Relaxed structures from a DFT study of a Si dangling bond (backed by two O and one Si) near the interface of SiO2 on Si(110)

They can include metastable forms and reference structures, such as a clean host or a free molecule. Learned potentials proposed many of the starting structures, and made any amorphous part.

A periodic cell (H11O146Si304, net moment 1 μB), relaxed in HSE06:
461
Lattice="10.8886 11.5491 0 -10.8886 11.5491 0 -0.1241 0.8352 31.0585" pbc="T T T"
Si 1.529 4.094 0.547
Si 1.53 15.643 0.546
Si -9.377 11.863 0.643
Si 1.512 11.863 0.641
Si 2.87 6.047 0.693
Si -2.927 6.086 0.651
Si 1.444 7.9 0.692
Si -8.157 9.867 0.736
Si 2.732 9.867 0.736
Si -2.957 13.715 0.654
Si 7.933 13.716 0.652
Si -2.928 17.635 0.656
Si 2.87 17.596 0.691
Si 1.443 19.449 0.693
Si -2.826 9.932 0.818
Si 8.063 9.932 0.82
Si -7.976 13.75 0.792
Si 2.914 13.749 0.79
Si -4.201 8.037 0.873
Si 6.687 8.037 0.875
Si -4.26 11.768 0.857
Si 6.629 11.768 0.856
Si -4.211 15.687 0.872
Si 6.678 15.687 0.87
Si 0.031 4.119 2.444
Si 0.032 15.668 2.443
Si 0.014 0.298 2.51
Si -1.379 2.202 2.452
Si -1.367 6.042 2.46
Si 0.015 11.847 2.509
Si -1.379 13.751 2.453
Si -1.366 17.591 2.462
Si -0.004 7.959 2.562
Si -1.344 9.909 2.626
Si -0.004 19.508 2.565
Si -1.344 21.458 2.628
Si 4.074 6.04 2.711
Si -6.889 9.883 2.718
Si 3.999 9.883 2.718
Si 4.074 17.589 2.71
Si -5.504 7.993 2.79
Si 5.383 7.993 2.792
Si -5.541 11.8 2.785
Si 5.348 11.8 2.784
Si -6.828 13.758 2.808
Si 4.061 13.758 2.807
Si -5.484 15.671 2.803
Si 5.406 15.672 2.801
Si 1.289 4.128 4.48
Si -2.697 6.043 4.465
Si 1.3 7.964 4.539
Si -9.592 11.83 4.517
Si 1.297 11.831 4.517
Si -2.7 13.746 4.462
Si 8.188 13.746 4.461
Si 1.29 15.677 4.48
Si -2.697 17.592 4.467
Si 1.3 19.513 4.541
Si 2.655 6.044 4.565
Si -4.055 7.97 4.608
Si 6.833 7.97 4.609
Si -8.252 9.896 4.596
Si -2.704 9.9 4.561
Si 2.637 9.897 4.596
Si 8.185 9.9 4.562
Si -4.065 11.82 4.588
Si 6.824 11.82 4.588
Si -8.253 13.756 4.628
Si 2.637 13.756 4.627
Si -4.047 15.672 4.612
Si 6.841 15.672 4.611
Si 2.656 17.593 4.565
Si -1.386 2.196 6.424
Si -0.038 4.126 6.428
Si -1.389 6.05 6.431
Si -1.386 13.744 6.424
Si -0.038 15.675 6.428
Si -1.389 17.599 6.433
Si -0.033 0.274 6.46
Si 4.061 6.043 6.463
Si -5.462 7.969 6.496
Si -0.032 7.968 6.474
Si 5.426 7.969 6.497
Si -6.829 9.898 6.478
Si -1.379 9.896 6.493
Si 4.059 9.898 6.478
Si -5.462 11.825 6.484
Si -0.032 11.823 6.46
Si 5.426 11.825 6.484
Si -6.828 13.752 6.497
Si 4.06 13.752 6.496
Si -5.455 15.672 6.495
Si 5.433 15.672 6.495
Si 4.061 17.592 6.463
Si -0.032 19.517 6.477
Si -1.379 21.445 6.494
Si 1.339 4.123 8.353
Si -2.756 6.05 8.357
Si 2.706 6.045 8.385
Si -4.117 7.972 8.422
Si 1.348 7.97 8.384
Si 6.772 7.972 8.423
Si -8.181 9.896 8.407
Si -2.756 9.896 8.399
Si 2.708 9.896 8.406
Si 8.132 9.895 8.4
Si -9.542 11.822 8.377
Si -4.113 11.822 8.404
Si 1.347 11.822 8.378
Si 6.775 11.822 8.404
Si -8.187 13.749 8.407
Si -2.752 13.746 8.353
Si 2.702 13.749 8.407
Si 8.136 13.746 8.352
Si -4.11 15.671 8.412
Si 1.34 15.673 8.353
Si 6.778 15.671 8.411
Si -2.756 17.599 8.359
Si 2.706 17.594 8.385
Si 1.348 19.519 8.389
Si -1.383 2.195 10.27
Si -0.028 4.125 10.273
Si 4.061 6.048 10.311
Si -1.385 6.053 10.271
Si -5.469 7.973 10.348
Si -0.017 7.972 10.305
Si 5.419 7.973 10.349
Si -6.83 9.895 10.339
Si -1.379 9.893 10.305
Si 4.059 9.895 10.339
Si -10.911 11.818 10.297
Si -5.473 11.82 10.322
Si -0.023 11.818 10.297
Si 5.416 11.82 10.322
Si -6.833 13.746 10.326
Si -1.383 13.744 10.27
Si 4.056 13.746 10.326
Si -5.472 15.671 10.327
Si -0.028 15.675 10.273
Si 5.416 15.671 10.327
Si -1.385 17.602 10.273
Si 4.061 17.598 10.311
Si -0.016 19.521 10.312
Si -1.379 21.442 10.306
Si 1.33 4.129 12.2
Si -2.744 6.052 12.195
Si 2.696 6.05 12.222
Si 1.336 7.974 12.24
Si -2.731 9.894 12.229
Si 8.158 9.893 12.23
Si -9.559 11.811 12.229
Si -4.099 11.809 12.227
Si 1.33 11.811 12.23
Si 6.789 11.808 12.228
Si -8.211 13.744 12.227
Si -2.748 13.742 12.191
Si 2.677 13.744 12.227
Si 8.14 13.742 12.19
Si -4.1 15.673 12.232
Si 1.33 15.679 12.199
Si 6.788 15.673 12.232
Si -2.743 17.602 12.197
Si 2.697 17.6 12.223
Si 1.336 19.524 12.25
Si -4.101 7.981 12.27
Si 6.786 7.981 12.272
Si -8.19 9.897 12.265
Si 2.697 9.896 12.264
Si -1.367 2.188 14.086
Si -0.029 4.122 14.119
Si -1.388 6.058 14.109
Si 4.081 6.067 14.125
Si -5.469 11.818 14.14
Si 5.417 11.817 14.139
Si -6.818 13.729 14.114
Si -1.365 13.738 14.087
Si 4.07 13.729 14.115
Si -5.48 15.66 14.139
Si -0.028 15.672 14.117
Si 5.409 15.66 14.141
Si -1.389 17.608 14.111
Si 4.083 17.616 14.125
Si -5.471 7.991 14.201
Si -0.021 7.972 14.17
Si 5.416 7.992 14.203
Si -6.849 9.9 14.214
Si -1.389 9.886 14.162
Si 4.036 9.899 14.215
Si -0.024 11.811 14.156
Si -0.02 19.522 14.182
Si -1.391 21.436 14.164
Si -0.025 23.361 14.154
Si 1.461 4.105 15.946
Si 1.461 15.652 15.942
Si -2.815 6.053 15.972
Si 2.712 6.068 16.019
Si -2.81 9.898 16.044
Si 8.072 9.9 16.043
Si -4.1 11.848 16.046
Si 6.781 11.848 16.047
Si -2.677 13.745 16.014
Si 8.208 13.744 16.013
Si -4.099 15.638 16.035
Si 6.79 15.64 16.039
Si -2.818 17.601 15.973
Si 2.715 17.613 16.021
Si 1.288 7.962 16.136
Si -9.562 11.845 16.089
Si 1.324 11.844 16.094
Si -8.118 13.712 16.052
Si 2.769 13.71 16.052
Si 1.298 19.513 16.147
Si -4.186 7.983 16.186
Si 6.699 7.983 16.188
Si -8.222 9.895 16.161
Si 2.661 9.891 16.161
Si 0.173 4.193 17.845
Si -1.39 5.933 17.794
Si 0.175 15.742 17.841
Si -1.388 17.484 17.789
Si -1.251 2.327 17.907
Si -1.251 13.879 17.912
Si -1.475 21.514 17.944
Si 4.032 5.971 17.954
Si -0.226 7.959 17.996
Si -1.476 9.963 17.953
Si -5.432 11.791 17.986
Si -0.051 11.819 18.026
Si 5.449 11.786 17.988
Si -6.762 13.727 17.988
Si 4.123 13.725 17.99
Si 5.461 15.649 17.991
Si -5.425 15.651 17.986
Si 4.034 17.521 17.956
Si -0.217 19.511 17.991
Si -0.047 23.369 18.02
Si -6.906 9.976 18.147
Si -5.615 7.935 18.151
Si 5.271 7.934 18.157
Si 3.973 9.969 18.151
O -2.309 5.5 19.098
O -2.287 14.309 19.122
O 8.596 14.3 19.115
O -2.298 17.057 19.102
H -7.663 13.738 19.178
H 3.22 13.738 19.178
O 0.983 4.343 19.288
O 3.108 5.894 19.309
O -2.357 10.102 19.343
O 8.537 10.106 19.338
O -4.47 11.7 19.318
O 6.415 11.691 19.317
O 0.995 15.886 19.278
O 3.106 17.459 19.309
O -10.033 11.613 19.381
O 0.844 11.606 19.392
O -4.512 15.672 19.365
O 6.372 15.661 19.372
O -7.764 10.301 19.529
O 3.108 10.287 19.532
O -4.82 7.673 19.588
O 6.069 7.67 19.591
Si -2.932 4.126 19.688
Si -2.93 15.685 19.69
Si 1.907 5.314 20.203
Si -3.465 10.847 20.245
Si 7.428 10.846 20.243
Si 1.902 16.871 20.197
Si 0.282 7.91 20.283
Si -9.129 10.668 20.338
Si 1.75 10.664 20.348
Si 0.283 19.47 20.274
O 1.051 9.261 20.748
O 1.059 20.818 20.725
O 1.075 6.576 20.778
O 1.046 18.117 20.759
H -1.034 19.487 20.933
Si -4.787 8.185 21.114
Si 6.107 8.183 21.118
O -4.231 9.701 21.087
O 6.67 9.696 21.088
O -2.587 4.118 21.24
O -2.6 15.681 21.245
O -2.815 11.889 21.294
O 8.073 11.893 21.289
O 2.48 4.491 21.454
O 2.479 16.056 21.453
O -8.96 11.462 21.724
O 1.927 11.46 21.73
O -6.263 8.224 21.791
O 4.63 8.229 21.794
O -3.914 7.208 22.085
O -3.911 18.755 22.091
O -5.955 15.508 22.348
O 4.931 15.51 22.343
O -7.815 13.638 22.364
O 3.063 13.646 22.358
Si -7.548 15.221 22.518
Si 3.337 15.228 22.514
Si -2.168 4.602 22.699
Si -2.173 16.145 22.709
O -1.707 6.164 22.764
Si -3.198 12.373 22.787
Si 7.693 12.379 22.783
O -4.286 13.556 22.79
O 6.602 13.56 22.787
O -1.711 17.703 22.793
Si -8.831 12.521 22.934
Si 2.058 12.524 22.937
O -0.941 3.721 23.241
O -0.947 15.255 23.236
Si -2.789 7.267 23.266
Si -2.792 18.813 23.28
O 0.689 1.689 23.417
Si -6.442 8.339 23.396
Si 4.449 8.344 23.398
O -2.472 8.859 23.434
O 0.687 13.231 23.426
Si -4.817 14.958 23.372
Si 6.072 14.964 23.366
O -2.472 20.404 23.445
O -3.538 4.39 23.556
O -3.883 11.153 23.558
O 7.017 11.157 23.558
O -1.87 12.811 23.566
O 9.021 12.825 23.556
O -3.54 15.93 23.57
O -7.672 9.292 23.767
O 3.216 9.295 23.767
Si -0.694 2.292 23.963
O 2.93 4.042 24.048
O 4.106 6.875 24.004
O -5.061 8.907 24.035
O 5.828 8.916 24.038
Si -0.698 13.832 23.967
O 2.93 15.593 24.047
O 4.102 18.42 24.003
Si -3.658 9.705 24.187
Si 7.233 9.709 24.191
O -8.229 11.775 24.242
O 2.671 11.78 24.241
H 0.387 9.197 24.647
O 0.796 10.062 24.63
H 0.391 20.728 24.626
O 0.793 21.596 24.629
O -3.036 6.84 24.829
Si -8.501 10.264 24.759
Si 2.392 10.27 24.76
O -5.551 14.821 24.819
O 5.341 14.831 24.814
O -3.05 18.39 24.843
Si -6.997 15.344 25.337
Si 3.893 15.346 25.334
Si 3.603 6.698 25.536
Si 3.6 18.247 25.535
O -0.779 2.536 25.57
O 2.002 6.955 25.648
O -0.783 14.083 25.573
O 1.998 18.506 25.648
O -3.281 9.925 25.74
O 7.608 9.932 25.745
O -0.595 7.151 25.939
O -0.599 18.698 25.94
O -1.82 4.881 26.137
O 3.998 5.23 26.084
Si -2.076 6.474 26.084
O -1.823 16.429 26.14
O 3.995 16.78 26.085
Si -2.08 18.023 26.089
O -8.005 10.028 26.288
O 2.886 10.03 26.289
H -4.2 12.255 26.271
H 6.683 12.259 26.276
O -7.628 14.231 26.305
O 3.265 14.23 26.301
O -6.525 7.839 26.372
O 4.364 7.839 26.375
Si -1.421 3.44 26.749
Si 0.812 7.032 26.736
Si 0.808 18.581 26.736
Si -4.1 10.885 26.772
Si 6.787 10.89 26.776
Si -1.423 14.988 26.752
O -5.559 10.263 26.963
O 5.33 10.263 26.969
Si -6.803 9.274 27.065
Si 4.086 9.274 27.068
O -2.764 7.034 27.431
O -2.749 14.351 27.44
O 8.142 14.353 27.437
O -2.761 18.583 27.439
O -9.497 12.844 27.606
O 1.394 12.844 27.603
O 0.896 5.76 27.696
O 1.02 8.302 27.696
Si -8.226 13.825 27.736
Si 2.665 13.826 27.733
O 0.893 17.308 27.695
O 1.016 19.85 27.698
O -0.393 3.588 27.992
O -0.393 15.135 27.993
O -3.38 10.87 28.216
O 7.506 10.875 28.221
O -1 12.019 28.378
O 9.887 12.02 28.381
O 2.19 3.624 28.501
O -1.185 9.422 28.528
O 2.191 15.174 28.497
O -1.188 20.972 28.53
Si 0.811 4.456 28.616
O -7.016 8.898 28.627
O 3.872 8.897 28.63
O -7.125 13.042 28.627
O 3.765 13.043 28.625
Si 0.811 16.004 28.615
O -3.505 4.956 28.73
O -3.506 16.505 28.734
Si -3.475 6.552 28.793
Si -10.326 12.111 28.777
Si 0.564 12.111 28.775
Si -3.427 14.91 28.802
Si 7.463 14.91 28.799
Si -3.475 18.101 28.799
O -4.984 7.135 28.876
Si 0.376 9.175 28.873
O 1.133 10.604 28.942
Si -1.944 10.803 28.897
Si 8.944 10.804 28.9
O -4.947 14.396 28.89
O 5.944 14.396 28.888
O -4.983 18.684 28.879
Si 0.373 20.724 28.874
O 1.131 22.153 28.944
Si -6.129 7.992 29.64
Si 4.76 7.992 29.642
Si -6.077 13.61 29.715
Si 4.812 13.611 29.713
O -2.603 6.987 30.101
O -2.579 14.476 30.124
O 8.311 14.477 30.122
O -2.603 18.535 30.106
O 0.575 4.849 30.166
O -10.194 12.864 30.204
O 0.696 12.865 30.202
O 0.577 16.397 30.165
O 0.498 8.503 30.333
O 0.495 20.052 30.335
O 3.756 7.003 30.442
O 3.756 18.553 30.44
O -2.061 10.884 30.499
O 8.829 10.884 30.502
O -5.362 12.447 30.575
O 5.527 12.448 30.574
O -5.373 8.985 30.66
O 5.515 8.985 30.663
H -7.339 10.705 30.654
H 3.55 10.705 30.654
O -6.888 14.579 30.723
O 4.001 14.579 30.721
H -5.298 16.575 30.803
H 5.591 16.575 30.8

A periodic cell (H11O146Si304, charge -1), relaxed in HSE06:
461
Lattice="10.8886 11.5491 0 -10.8886 11.5491 0 -0.1241 0.8352 31.0585" pbc="T T T"
Si 1.526 4.096 0.538
Si 1.527 15.642 0.547
Si -2.929 6.086 0.644
Si -9.375 11.865 0.643
Si 1.511 11.864 0.641
Si 2.871 6.047 0.687
Si 1.443 7.898 0.678
Si -8.156 9.868 0.738
Si 2.73 9.867 0.731
Si -2.957 13.715 0.653
Si 7.932 13.714 0.653
Si -2.926 17.636 0.654
Si 2.867 17.596 0.695
Si 1.444 19.451 0.694
Si -2.829 9.932 0.815
Si 8.063 9.932 0.819
Si 2.914 13.749 0.79
Si -7.977 13.754 0.79
Si -4.205 8.036 0.868
Si 6.687 8.037 0.874
Si -4.263 11.769 0.853
Si 6.627 11.767 0.856
Si -4.21 15.688 0.871
Si 6.677 15.686 0.867
Si 0.031 4.12 2.439
Si 0.031 15.667 2.444
Si 0.015 0.299 2.51
Si -1.38 2.203 2.453
Si -1.369 6.042 2.454
Si 0.013 11.847 2.509
Si -1.381 13.751 2.454
Si -1.367 17.591 2.463
Si -0.005 7.959 2.55
Si -1.347 9.908 2.623
Si -0.004 19.509 2.565
Si -1.344 21.459 2.628
Si 4.072 6.04 2.708
Si -6.889 9.883 2.719
Si 3.997 9.883 2.715
Si 4.073 17.589 2.712
Si -5.504 7.993 2.788
Si 5.383 7.993 2.79
Si -5.541 11.802 2.784
Si 5.347 11.799 2.784
Si -6.829 13.76 2.807
Si 4.061 13.758 2.807
Si -5.483 15.673 2.801
Si 5.406 15.672 2.8
Si 1.288 4.129 4.478
Si -2.697 6.043 4.463
Si 1.298 7.964 4.528
Si -9.592 11.831 4.518
Si 1.295 11.83 4.517
Si -2.701 13.746 4.463
Si 8.188 13.747 4.462
Si 1.289 15.677 4.481
Si -2.697 17.593 4.467
Si 1.3 19.514 4.542
Si 2.655 6.045 4.562
Si -4.056 7.97 4.607
Si 6.832 7.971 4.609
Si -8.252 9.897 4.597
Si -2.704 9.9 4.56
Si 2.636 9.896 4.594
Si 8.184 9.9 4.562
Si -4.066 11.82 4.588
Si 6.823 11.821 4.588
Si -8.253 13.758 4.627
Si 2.636 13.756 4.627
Si -4.048 15.672 4.612
Si 6.84 15.672 4.611
Si 2.655 17.593 4.566
Si -1.387 2.197 6.426
Si -0.038 4.127 6.428
Si -1.39 6.051 6.43
Si -1.387 13.745 6.426
Si -0.038 15.675 6.43
Si -1.389 17.599 6.434
Si -0.033 0.275 6.461
Si 4.059 6.043 6.463
Si -5.462 7.97 6.496
Si -0.032 7.968 6.464
Si 5.426 7.97 6.497
Si -6.83 9.898 6.48
Si -1.38 9.896 6.491
Si 4.058 9.898 6.478
Si -5.463 11.827 6.485
Si -0.033 11.823 6.461
Si 5.426 11.826 6.485
Si -6.83 13.753 6.497
Si 4.059 13.752 6.497
Si -5.455 15.673 6.496
Si 5.433 15.672 6.495
Si 4.06 17.592 6.465
Si -0.032 19.517 6.478
Si -1.38 21.446 6.495
Si 1.338 4.125 8.355
Si -2.756 6.05 8.358
Si 2.706 6.046 8.386
Si -4.117 7.973 8.422
Si 1.347 7.971 8.374
Si 6.77 7.973 8.424
Si -8.181 9.897 8.409
Si -2.757 9.896 8.399
Si 2.707 9.896 8.407
Si 8.132 9.896 8.402
Si -9.542 11.823 8.379
Si -4.115 11.823 8.406
Si 1.345 11.822 8.38
Si 6.775 11.824 8.406
Si -2.752 13.747 8.356
Si 2.702 13.749 8.408
Si 8.136 13.747 8.355
Si -8.187 13.751 8.408
Si -4.11 15.672 8.414
Si 1.339 15.673 8.355
Si 6.777 15.672 8.412
Si -2.757 17.6 8.361
Si 2.706 17.595 8.388
Si 1.348 19.52 8.391
Si -1.384 2.197 10.274
Si -0.028 4.127 10.277
Si 4.059 6.048 10.315
Si -1.386 6.055 10.273
Si -0.015 7.973 10.293
Si -6.83 9.896 10.341
Si -1.379 9.893 10.304
Si 4.057 9.897 10.342
Si -10.912 11.82 10.299
Si -5.473 11.822 10.327
Si -0.023 11.818 10.302
Si 5.416 11.82 10.325
Si -6.834 13.748 10.328
Si -1.384 13.744 10.275
Si 4.055 13.747 10.328
Si -5.472 15.672 10.329
Si -0.029 15.675 10.276
Si 5.416 15.671 10.329
Si -1.386 17.603 10.276
Si 4.06 17.598 10.313
Si -0.016 19.522 10.315
Si -1.38 21.444 10.309
Si -5.468 7.974 10.351
Si 5.417 7.974 10.351
Si 1.328 4.133 12.207
Si -2.741 6.053 12.201
Si 2.695 6.054 12.226
Si 1.332 7.975 12.227
Si -2.728 9.896 12.23
Si 8.156 9.894 12.232
Si -9.558 11.813 12.232
Si -4.099 11.809 12.232
Si 1.328 11.811 12.238
Si 6.787 11.809 12.233
Si -8.212 13.747 12.231
Si -2.748 13.743 12.197
Si 2.677 13.743 12.231
Si 8.14 13.742 12.196
Si -4.102 15.674 12.237
Si 1.33 15.679 12.203
Si 6.788 15.675 12.234
Si -2.745 17.604 12.199
Si 2.697 17.6 12.226
Si -4.099 7.982 12.271
Si 6.783 7.982 12.274
Si -8.19 9.899 12.268
Si 2.696 9.895 12.267
Si 1.337 19.525 12.253
Si -1.367 2.193 14.093
Si -0.03 4.129 14.128
Si -1.386 6.069 14.114
Si 4.071 6.07 14.139
Si -5.464 11.821 14.15
Si 5.413 11.814 14.144
Si -6.817 13.731 14.117
Si -1.366 13.736 14.095
Si 4.071 13.73 14.118
Si -5.484 15.666 14.143
Si -0.029 15.67 14.122
Si 5.414 15.66 14.146
Si -1.39 17.607 14.115
Si 4.086 17.616 14.126
Si -5.468 7.992 14.204
Si -0.007 7.974 14.16
Si 5.41 7.992 14.203
Si -6.845 9.901 14.215
Si -1.386 9.879 14.159
Si 4.026 9.897 14.226
Si -0.024 11.808 14.167
Si -0.022 19.523 14.184
Si -1.392 21.438 14.166
Si -0.025 23.364 14.157
Si 1.464 15.65 15.945
Si 1.458 4.117 15.957
Si -2.792 6.061 15.993
Si 2.689 6.093 16.025
Si 8.068 9.902 16.042
Si -2.677 13.745 16.025
Si 8.211 13.748 16.023
Si -4.105 15.638 16.042
Si 6.803 15.652 16.037
Si -2.823 17.6 15.974
Si 2.717 17.613 16.02
Si -2.79 9.891 16.051
Si -4.089 11.839 16.054
Si 1.324 11.835 16.108
Si -9.558 11.85 16.089
Si 6.778 11.852 16.053
Si -8.122 13.723 16.05
Si 2.767 13.703 16.052
Si 1.302 19.514 16.146
Si -4.175 7.984 16.18
Si 1.227 7.961 16.161
Si 6.694 7.984 16.188
Si -8.219 9.898 16.161
Si 2.638 9.866 16.165
Si -1.365 5.997 17.821
Si 0.175 15.732 17.844
Si -1.385 17.48 17.785
Si -1.238 2.351 17.915
Si 0.172 4.233 17.86
Si -1.242 13.86 17.923
Si -1.47 21.521 17.936
Si 4.003 5.984 17.971
Si -1.451 9.906 17.957
Si -5.432 11.798 17.99
Si -0.056 11.784 18.042
Si 5.434 11.774 17.99
Si -6.767 13.731 17.985
Si 4.125 13.726 17.986
Si 5.467 15.648 17.982
Si -5.442 15.665 17.991
Si 4.042 17.523 17.952
Si -0.218 19.511 17.986
Si -0.046 23.382 18.018
Si -5.604 7.936 18.145
Si -0.132 7.96 18.137
Si -6.898 9.975 18.146
Si 5.263 7.933 18.155
Si 3.95 9.96 18.16
O -2.311 5.505 19.094
O -2.286 14.307 19.125
O 8.604 14.306 19.125
O -2.295 17.055 19.1
H -7.671 13.734 19.171
H 3.22 13.746 19.173
O 0.981 4.382 19.298
O 3.097 5.928 19.331
O -2.387 10.124 19.304
O 8.545 10.113 19.332
O -4.493 11.722 19.339
O 6.407 11.68 19.316
O 0.999 15.886 19.28
O 3.111 17.459 19.304
O -10.031 11.612 19.378
O 0.828 11.556 19.41
O -4.513 15.676 19.362
O 6.374 15.658 19.364
O -7.765 10.293 19.526
O 3.102 10.277 19.544
O -4.807 7.671 19.579
O 6.088 7.668 19.578
Si -2.93 4.138 19.685
Si -2.932 15.684 19.685
Si 1.881 5.37 20.235
Si 7.43 10.844 20.236
Si -3.468 10.853 20.234
Si 1.909 16.872 20.193
Si -9.128 10.666 20.333
Si 0.285 19.469 20.267
Si 1.734 10.61 20.377
Si 0.067 7.915 20.602
O 1.055 20.819 20.724
O 1.053 18.119 20.756
O 1.065 6.583 20.869
O 1.079 9.236 20.856
H -1.032 19.48 20.928
Si -4.76 8.182 21.105
Si 6.128 8.173 21.105
O -4.235 9.708 21.081
O 6.689 9.687 21.086
O -2.615 4.127 21.246
O -2.604 15.684 21.242
O -2.808 11.883 21.292
O 8.072 11.891 21.286
O 2.496 4.481 21.436
O 2.489 16.061 21.452
O -8.954 11.457 21.72
O 1.931 11.475 21.73
O -6.239 8.202 21.786
O 4.658 8.21 21.789
O -3.88 7.215 22.076
O -3.88 18.748 22.075
O -5.947 15.498 22.346
O -7.812 13.634 22.373
O 3.077 13.654 22.372
O 4.941 15.513 22.351
Si -7.545 15.222 22.506
Si 3.346 15.237 22.515
Si -2.169 4.585 22.705
Si -2.171 16.14 22.705
O -1.692 6.132 22.803
Si -3.188 12.363 22.785
Si 7.691 12.365 22.782
O 6.595 13.541 22.795
O -4.267 13.554 22.793
O -1.693 17.692 22.798
Si -8.824 12.513 22.933
Si 2.07 12.527 22.935
O -0.942 3.685 23.218
O -0.948 15.243 23.229
Si -2.748 7.278 23.25
Si -2.773 18.808 23.272
O 0.69 1.663 23.429
Si -6.425 8.326 23.387
Si 4.476 8.33 23.39
O -2.456 8.874 23.441
O 0.698 13.231 23.435
Si -4.811 14.952 23.37
Si 6.076 14.95 23.373
O -2.444 20.398 23.442
O -3.529 4.36 23.579
O 7.015 11.137 23.551
O -3.877 11.152 23.565
O -1.854 12.79 23.565
O 9.019 12.798 23.565
O -3.535 15.93 23.572
O -7.665 9.273 23.752
O 3.273 9.317 23.755
H 0.45 9.559 23.91
Si -0.695 2.271 23.959
O 2.94 4.045 24.041
O 4.114 6.87 24.002
O -5.057 8.909 24.037
O 5.862 8.88 24.039
Si -0.693 13.825 23.964
O 2.934 15.607 24.048
O 4.117 18.411 24.005
Si -3.652 9.701 24.191
Si 7.254 9.694 24.187
O -8.217 11.759 24.236
O 2.666 11.772 24.241
H 0.408 20.705 24.564
O 0.803 21.575 24.618
O 0.848 9.868 24.724
Si -8.491 10.247 24.744
O -3.041 6.857 24.816
Si 2.417 10.253 24.755
O -5.543 14.813 24.818
O 5.336 14.814 24.818
O -3.037 18.39 24.838
Si -6.99 15.342 25.328
Si 3.893 15.345 25.334
Si 3.602 6.69 25.53
Si 3.614 18.242 25.536
O -0.784 2.532 25.565
O 2.004 6.932 25.636
O -0.784 14.081 25.571
O -3.287 9.925 25.748
O 7.629 9.928 25.74
O 2.012 18.504 25.652
O -0.61 7.123 25.944
O -0.589 18.694 25.938
O -1.859 4.87 26.122
O 4.014 5.226 26.079
Si -2.092 6.47 26.069
O -1.818 16.428 26.14
O 4.005 16.775 26.091
Si -2.071 18.022 26.085
O -8 10.013 26.276
O 2.902 10.051 26.29
H 6.684 12.249 26.265
H -4.208 12.256 26.276
O -7.626 14.232 26.298
O 3.255 14.233 26.3
O -6.51 7.832 26.375
O 4.355 7.835 26.374
Si -1.428 3.442 26.738
Si 0.807 7.049 26.709
Si -1.42 14.986 26.749
Si 0.819 18.581 26.735
Si -4.104 10.886 26.775
Si 6.798 10.881 26.767
O 5.348 10.242 26.965
O -5.562 10.265 26.978
Si -6.801 9.267 27.063
Si 4.088 9.271 27.064
O -2.785 7.025 27.42
O 8.148 14.342 27.443
O -2.746 14.353 27.441
O -2.753 18.583 27.436
O 1.39 12.847 27.605
O -9.497 12.851 27.604
O 0.904 5.792 27.703
O 1.025 8.319 27.672
Si -8.227 13.836 27.729
Si 2.663 13.826 27.732
O 0.901 17.309 27.697
O 1.022 19.849 27.699
O -0.393 3.611 27.973
O -0.391 15.136 27.992
O -3.383 10.875 28.22
O 7.513 10.877 28.215
O -1.003 12.021 28.379
O 9.892 12.022 28.382
O 2.187 3.637 28.489
O -1.186 9.422 28.527
O 2.192 15.172 28.502
O -1.182 20.974 28.53
Si 0.811 4.478 28.601
O -7.022 8.889 28.625
O 3.875 8.901 28.629
O 3.766 13.043 28.622
O -7.128 13.053 28.625
Si 0.813 16.005 28.615
O -3.503 4.949 28.739
O -3.502 16.507 28.734
Si -3.48 6.546 28.787
Si -10.321 12.114 28.775
Si 0.561 12.113 28.776
Si -3.424 14.912 28.801
Si 7.468 14.904 28.801
Si -3.47 18.103 28.795
O -4.991 7.123 28.881
Si 0.379 9.175 28.856
O 1.131 10.608 28.944
Si -1.944 10.802 28.896
Si 8.948 10.806 28.898
O -4.945 14.4 28.891
O 5.947 14.39 28.891
O -4.978 18.688 28.876
Si 0.379 20.727 28.872
O 1.137 22.156 28.939
Si -6.134 7.987 29.639
Si 4.763 7.994 29.638
Si -6.079 13.617 29.713
Si 4.812 13.608 29.712
O -2.607 6.989 30.094
O -2.577 14.478 30.124
O 8.314 14.47 30.126
O -2.6 18.537 30.105
O 0.574 4.849 30.159
O -10.191 12.864 30.205
O 0.693 12.868 30.203
O 0.576 16.397 30.165
O 0.506 8.498 30.315
O 0.499 20.057 30.334
O 3.762 7.004 30.439
O 3.75 18.55 30.443
O -2.06 10.883 30.499
O 8.828 10.884 30.5
O 5.525 12.444 30.575
O -5.367 12.451 30.573
O -5.378 8.982 30.657
O 5.518 8.986 30.661
H -7.339 10.704 30.655
H 3.55 10.709 30.651
O -6.888 14.586 30.721
O 4 14.576 30.719
H -5.296 16.577 30.801
H 5.587 16.57 30.801
